Relaxed point defects in In2Se5 (C2/m)

Each is one defect in a periodic cell, named by the atoms that it adds and removes. Nearby atoms may have rearranged, and its site needn't be the most stable one. Unless it was free, the lattice is the bulk crystal's, which may come from another functional.

V in place of one Se atom (In16Se39V, atomic moments summing to 2.5 μB), loosely relaxed in r2SCAN+rVV10:
56
Lattice="5.1401 -7.8691 -7.621 -5.1401 -7.8691 7.621 -12.6836 0 -0.0547" pbc="T T T"
Se -2.931 -7.987 -6.926
In -8.103 -9.798 -4.678
Se -5.419 -9.81 -4.708
In -1.801 -7.856 -4.66
Se 0.891 -7.9 -4.685
In -8.136 -5.907 -4.703
Se -5.427 -5.898 -4.699
Se -8.44 -11.799 -3.022
In -5.747 -11.796 -3.022
In -5.749 -7.833 -2.975
Se -2.107 -5.894 -2.954
In 0.585 -5.924 -2.973
Se -8.43 -3.941 -2.998
In -5.738 -3.909 -2.984
Se -2.114 -9.833 -2.933
In 0.582 -9.828 -2.92
Se -8.437 -7.86 -2.946
Se -4.6 -11.907 -0.765
Se -10.936 -9.922 -0.751
Se -10.972 -5.913 -0.774
Se -11.033 -1.985 -0.782
Se -11.001 -13.876 -0.746
Se -4.601 -7.985 -0.726
Se -4.585 -4.059 -0.732
Se -12.615 -11.827 -0.055
Se -12.613 -3.86 -0.083
Se -6.335 -13.466 -0.038
Se -6.349 -9.544 -0.029
Se -0.086 -7.822 0.035
Se -6.339 -5.597 -0.008
Se -6.32 -1.661 -0.024
Se -1.65 -13.884 0.692
Se -8.097 -11.931 0.683
Se -1.705 -9.859 0.698
Se -8.104 -7.993 0.679
Se -1.748 -6.022 0.699
Se -8.079 -4.042 0.716
Se -1.61 -1.896 0.685
In -6.942 -11.8 2.932
Se -4.243 -11.836 2.91
In -13.246 -9.845 2.894
Se -10.561 -9.838 2.906
In -6.951 -7.854 2.924
Se -4.257 -7.852 2.898
In -13.28 -5.905 2.893
Se -10.59 -5.903 2.88
Se -4.243 -3.951 2.983
In -6.931 -3.902 2.969
In -4.544 -9.844 4.571
Se -13.585 -7.882 4.615
In -10.894 -7.848 4.614
Se -7.24 -9.836 4.652
Se -7.283 -5.921 4.663
In -4.604 -5.924 4.671
Se -9.731 -7.972 6.862
V -17.785 -7.896 7.522

V in place of one Se atom (In16Se39V, charge +2, atomic moments summing to 1 μB), loosely relaxed in r2SCAN+rVV10:
56
Lattice="5.1401 -7.8691 -7.621 -5.1401 -7.8691 7.621 -12.6836 0 -0.0547" pbc="T T T"
V -6.827 -7.57 -7.202
Se -2.897 -8.095 -7.001
Se -5.592 -6.276 -5.256
Se -5.337 -9.935 -4.69
In -1.754 -7.907 -4.732
Se 0.937 -7.899 -4.695
In -8.018 -9.824 -4.592
In -8.151 -5.929 -4.649
In -5.654 -7.853 -3.119
In -5.692 -11.851 -2.961
Se -8.41 -11.806 -2.966
Se -2.099 -9.868 -2.99
In 0.569 -9.874 -2.995
Se -2.193 -5.989 -3.012
In 0.494 -5.948 -2.979
Se -8.677 -3.959 -3.03
Se -8.368 -7.864 -2.899
In -6.175 -3.421 -2.456
Se -10.873 -13.68 -0.859
Se -4.634 -7.971 -0.788
Se -11.021 -6.118 -0.762
Se -4.563 -4.371 -0.813
Se -10.872 -1.529 -0.791
Se -4.545 -11.992 -0.713
Se -11.141 -9.719 -0.674
Se -6.321 -9.584 -0.072
Se -12.641 -7.805 -0.114
Se -6.261 -1.714 -0.085
Se -6.32 -13.49 -0.011
Se -6.401 -5.808 0.003
Se -12.701 -3.76 0.017
Se -0.169 -11.708 0.082
Se -1.411 -14.106 0.574
Se -8.058 -11.948 0.684
Se -1.893 -10.101 0.697
Se -8.122 -8.116 0.693
Se -1.672 -5.478 0.657
Se -8.082 -4.123 0.681
Se -1.254 -1.562 0.672
Se -10.565 -5.891 2.832
In -13.413 -9.793 2.866
Se -4.272 -7.96 2.928
In -6.96 -7.892 2.933
In -13.248 -5.848 2.863
In -6.913 -3.955 2.914
Se -4.21 -3.952 2.928
In -7.029 -11.801 2.995
Se -4.314 -11.795 3.036
Se -10.724 -9.979 3.001
In -10.902 -7.806 4.527
Se -13.617 -7.815 4.567
In -4.558 -5.958 4.59
Se -7.242 -5.932 4.64
Se -7.348 -9.84 4.704
In -4.694 -9.85 4.76
Se -9.714 -8.014 6.767

V in place of one Se atom (In16Se39V, charge -2, atomic moments summing to 2.5 μB), loosely relaxed in r2SCAN+rVV10:
56
Lattice="5.1401 -7.8691 -7.621 -5.1401 -7.8691 7.621 -12.6836 0 -0.0547" pbc="T T T"
Se -2.963 -7.967 -6.849
In -7.934 -5.59 -5.351
Se -5.436 -9.752 -4.708
In -8.16 -9.635 -4.721
Se 0.831 -8.052 -4.658
Se -5.238 -5.792 -4.748
In -1.82 -7.93 -4.581
Se -8.378 -7.575 -3.179
Se -8.419 -3.952 -3.228
In -5.785 -7.693 -3.06
In 0.72 -5.988 -3.05
In -5.768 -3.853 -3.054
Se -8.477 -11.68 -3.004
In -5.807 -11.674 -2.993
Se -2.137 -9.915 -2.857
Se -2 -5.933 -2.908
In 0.571 -9.951 -2.819
Se -10.572 -9.466 -0.949
Se -10.759 -5.714 -0.917
Se -4.577 -11.911 -0.783
Se -4.599 -7.92 -0.811
Se -4.63 -4.004 -0.785
Se -11.104 -2.011 -0.705
Se -11.183 -14.183 -0.535
Se -12.213 -7.866 -0.209
Se -6.318 -9.485 -0.066
Se -6.326 -13.436 -0.037
Se -6.335 -5.567 -0.014
Se -0.072 -4.063 0.01
Se -6.404 -1.662 -0.017
V -0.257 -0.276 0.043
Se -12.743 -11.763 0.152
Se -1.467 -9.793 0.639
Se -8.063 -11.875 0.681
Se -8.06 -7.956 0.7
Se -1.714 -6.009 0.723
Se -1.755 -2.259 0.727
Se -2.057 -14.6 0.776
Se -8.098 -4.059 0.775
In -6.925 -11.861 2.95
Se -4.238 -11.832 2.875
In -13.221 -9.684 2.926
Se -10.538 -9.711 2.92
In -13.338 -5.805 2.916
Se -10.631 -5.802 2.92
In -6.932 -7.905 2.968
Se -4.266 -7.891 3.007
In -6.953 -3.996 3.037
Se -4.284 -4.09 3.118
In -10.916 -7.742 4.632
Se -7.26 -9.901 4.661
In -4.55 -9.92 4.665
Se -13.602 -7.776 4.68
Se -7.363 -5.997 4.704
In -4.676 -6.022 4.893
Se -9.785 -8.014 6.879
